Relaxed structures from a DFT study of gaseous Sn(SiH3)2; name: bis(silyl)tin

They can include metastable forms and fragments. An ion may have rearranged or come apart. Learned potentials proposed many of the starting structures.

The neutral form of Sn(SiH3)2 (6 H, 2 Si and 1 Sn atoms, singlet), relaxed in ωB97X-D3(BJ):
9
pbc="F F F"
Sn -1.868 0.341 -0.598
Si -0.294 -1.684 -0.245
H -0.359 -1.955 1.221
H 1.125 -1.392 -0.585
H -0.686 -2.933 -0.95
Si 0.18 1.705 0.208
H -0.115 3.078 0.697
H 1.043 1.833 -1.002
H 0.974 1.007 1.254

The cation of Sn(SiH3)2 (6 H, 2 Si and 1 Sn atoms, charge +1, doublet), relaxed in ωB97X-D3(BJ):
9
pbc="F F F"
Sn -2.262 0.712 -0.047
Si 0.016 -1.235 0.067
H -0.129 -1.829 1.406
H 0.766 -2.041 -0.914
H -1.39 -1.186 -0.562
Si 0.721 1.002 0.077
H -0.458 1.772 -0.55
H 1.8 1.242 -0.899
H 0.937 1.563 1.421

The anion of Sn(SiH3)2 (6 H, 2 Si and 1 Sn atoms, charge -1, doublet), relaxed in ωB97X-D3(BJ):
9
pbc="F F F"
Sn -1.952 0.259 0.332
Si -0.097 1.399 -1.056
H -0.559 2.59 -1.854
H 1.065 1.95 -0.275
H 0.572 0.54 -2.094
Si -0.1 -1.373 1.089
H -0.561 -2.439 2.047
H 0.563 -2.169 -0.002
H 1.067 -0.757 1.812
